Relaxed surfaces of PrNi2Sb2 (P4/nmm)

Miller indices refer to the conventional cell with roughly a = 4.4 Å, c = 9.9 Å. A slab's termination, or an adsorbate's site, needn't be the most stable one. Unless it was free, the lattice is the bulk crystal's, which may come from another functional.

A (112) slab with O added as an adsorbate (12 Ni, 1 O, 6 Pr and 12 Sb atoms), relaxed in RPBE with the first 18 atoms held:
31
Lattice="6.4027 0 0 0 12.0245 0 0 0 22.3474" pbc="T T F"
Sb 0 10.559 6.579
Sb 1.669 2.517 6.761
Sb 4.734 2.517 6.761
Ni 0 4.36 6.854
Pr 3.201 11.574 7.405
Pr 3.201 5.6 7.462
Ni 1.285 8.701 7.737
Ni 5.117 8.701 7.737
Ni 0 0.785 7.901
Sb 0 6.553 7.947
Ni 3.201 2.745 8.978
Sb 3.201 8.953 9.318
Pr 0 3.821 9.776
Sb 1.615 0.898 9.924
Sb 4.788 0.898 9.924
Ni 1.696 6.911 9.924
Ni 4.707 6.911 9.924
Pr 0 10 10.071
Sb 3.201 4.854 10.437
Ni 3.201 11.113 10.854
Sb 0 7.026 11.912
Ni 0 1.088 11.96
Pr 3.201 2.252 12.459
Ni 1.851 5.192 12.579
Ni 4.552 5.193 12.579
Pr 3.201 8.1 12.564
Ni 0 9.351 12.895
Sb 1.626 11.287 13.037
Sb 4.776 11.287 13.036
Sb 0 3.465 13.076
O 3.201 6.114 13.572

A (112) slab with O added as an adsorbate (12 Ni, 1 O, 6 Pr and 12 Sb atoms), relaxed in RPBE with the first 18 atoms held:
31
Lattice="6.4027 0 0 0 12.0245 0 0 0 22.3474" pbc="T T F"
Sb 0 10.559 6.579
Sb 1.669 2.517 6.761
Sb 4.734 2.517 6.761
Ni 0 4.36 6.854
Pr 3.201 11.574 7.405
Pr 3.201 5.6 7.462
Ni 1.285 8.701 7.737
Ni 5.117 8.701 7.737
Ni 0 0.785 7.901
Sb 0 6.553 7.947
Ni 3.201 2.745 8.978
Sb 3.201 8.953 9.318
Pr 0 3.821 9.776
Sb 1.615 0.898 9.924
Sb 4.788 0.898 9.924
Ni 1.696 6.911 9.924
Ni 4.707 6.911 9.924
Pr 0 10 10.071
Sb 3.216 4.876 10.523
Ni 3.229 11.057 10.886
Sb 6.374 7.263 11.822
Ni 6.366 1.077 11.922
Ni 1.285 5.135 12.076
Ni 5.112 5.13 12.129
Pr 3.261 2.303 12.445
Pr 3.194 8.168 12.595
Sb 4.932 11.17 13
Sb 1.662 11.442 12.966
Sb 0.037 3.295 13.27
Ni 0.298 9.282 13.322
O 1.626 8.249 14.064

A (112) slab with CO added as an adsorbate (1 C, 12 Ni, 1 O, 6 Pr and 12 Sb atoms), relaxed in RPBE with the first 18 atoms held:
32
Lattice="6.4027 0 0 0 12.0245 0 0 0 22.3474" pbc="T T F"
Sb 0 10.559 6.579
Sb 1.669 2.517 6.761
Sb 4.734 2.517 6.761
Ni 0 4.36 6.854
Pr 3.201 11.574 7.405
Pr 3.201 5.6 7.462
Ni 1.285 8.701 7.737
Ni 5.117 8.701 7.737
Ni 0 0.785 7.901
Sb 0 6.553 7.947
Ni 3.201 2.745 8.978
Sb 3.201 8.953 9.318
Pr 0 3.821 9.776
Sb 1.615 0.898 9.924
Sb 4.788 0.898 9.924
Ni 1.696 6.911 9.924
Ni 4.707 6.911 9.924
Pr 0 10 10.071
Sb 3.201 4.847 10.377
Ni 3.201 11.106 10.852
Ni 0 1.156 11.952
Sb 0 7.108 12.003
Pr 3.201 2.335 12.461
Ni 1.893 5.31 12.495
Ni 4.51 5.31 12.495
Pr 3.201 8.316 12.489
Ni 0 9.458 12.896
Sb 1.639 11.364 13.043
Sb 4.764 11.364 13.043
Sb 0 3.552 13.082
C 3.202 5.797 13.763
O 3.202 6.304 14.857

A (112) slab with CO added as an adsorbate (1 C, 12 Ni, 1 O, 6 Pr and 12 Sb atoms), relaxed in RPBE with the first 18 atoms held:
32
Lattice="6.4027 0 0 0 12.0245 0 0 0 22.3474" pbc="T T F"
Sb 0 10.559 6.579
Sb 1.669 2.517 6.761
Sb 4.734 2.517 6.761
Ni 0 4.36 6.854
Pr 3.201 11.574 7.405
Pr 3.201 5.6 7.462
Ni 1.285 8.701 7.737
Ni 5.117 8.701 7.737
Ni 0 0.785 7.901
Sb 0 6.553 7.947
Ni 3.201 2.745 8.978
Sb 3.201 8.953 9.318
Pr 0 3.821 9.776
Sb 1.615 0.898 9.924
Sb 4.788 0.898 9.924
Ni 1.696 6.911 9.924
Ni 4.707 6.911 9.924
Pr 0 10 10.071
Sb 3.201 4.869 10.533
Ni 3.201 11.07 10.811
Ni 0 1.025 11.949
Sb 0 7.308 11.873
Ni 1.275 5.148 12.086
Ni 5.128 5.148 12.086
Pr 3.202 8.216 12.385
Pr 3.201 2.236 12.452
Sb 1.621 11.259 12.972
Sb 4.781 11.259 12.972
Sb 0 3.291 13.25
Ni 6.401 9.291 13.431
C 6.397 8.79 15.128
O 6.393 8.459 16.243

A (112) slab with CO added as an adsorbate (1 C, 12 Ni, 1 O, 6 Pr and 12 Sb atoms), relaxed in RPBE with the first 18 atoms held:
32
Lattice="6.4027 0 0 0 12.0245 0 0 0 22.3474" pbc="T T F"
Sb 0 10.559 6.579
Sb 1.669 2.517 6.761
Sb 4.734 2.517 6.761
Ni 0 4.36 6.854
Pr 3.201 11.574 7.405
Pr 3.201 5.6 7.462
Ni 1.285 8.701 7.737
Ni 5.117 8.701 7.737
Ni 0 0.785 7.901
Sb 0 6.553 7.947
Ni 3.201 2.745 8.978
Sb 3.201 8.953 9.318
Pr 0 3.821 9.776
Sb 1.615 0.898 9.924
Sb 4.788 0.898 9.924
Ni 1.696 6.911 9.924
Ni 4.707 6.911 9.924
Pr 0 10 10.071
Sb 3.24 4.864 10.516
Ni 3.207 11.09 10.866
Ni 6.377 1.023 11.939
Sb 0.003 7.269 11.88
Ni 1.236 5.119 11.987
Pr 3.209 2.261 12.443
Pr 3.217 8.218 12.418
Ni 4.89 5.276 12.535
Ni 0.067 9.472 12.96
Sb 1.687 11.349 13.082
Sb 4.752 11.282 13.073
Sb 0.044 3.277 13.214
C 4.092 5.775 14.017
O 3.645 6.085 15.058

A (112) slab (12 Ni, 6 Pr and 12 Sb atoms), relaxed in RPBE with the first 18 atoms held:
30
Lattice="6.4027 0 0 0 12.0245 0 0 0 22.3474" pbc="T T F"
Sb 0 10.559 6.579
Sb 1.669 2.517 6.761
Sb 4.734 2.517 6.761
Ni 0 4.36 6.854
Pr 3.201 11.574 7.405
Pr 3.201 5.6 7.462
Ni 1.285 8.701 7.737
Ni 5.117 8.701 7.737
Ni 0 0.785 7.901
Sb 0 6.553 7.947
Ni 3.201 2.745 8.978
Sb 3.201 8.953 9.318
Pr 0 3.821 9.776
Sb 1.615 0.898 9.924
Sb 4.788 0.898 9.924
Ni 1.696 6.911 9.924
Ni 4.707 6.911 9.924
Pr 0 10 10.071
Sb 3.201 4.874 10.532
Ni 3.201 11.077 10.87
Ni 0 1.011 11.943
Sb 0 7.269 11.897
Ni 1.286 5.121 12.111
Ni 5.117 5.121 12.111
Pr 3.201 2.251 12.44
Pr 3.201 8.217 12.385
Ni 0 9.459 13.001
Sb 1.668 11.304 13.08
Sb 4.735 11.304 13.08
Sb 0 3.263 13.262
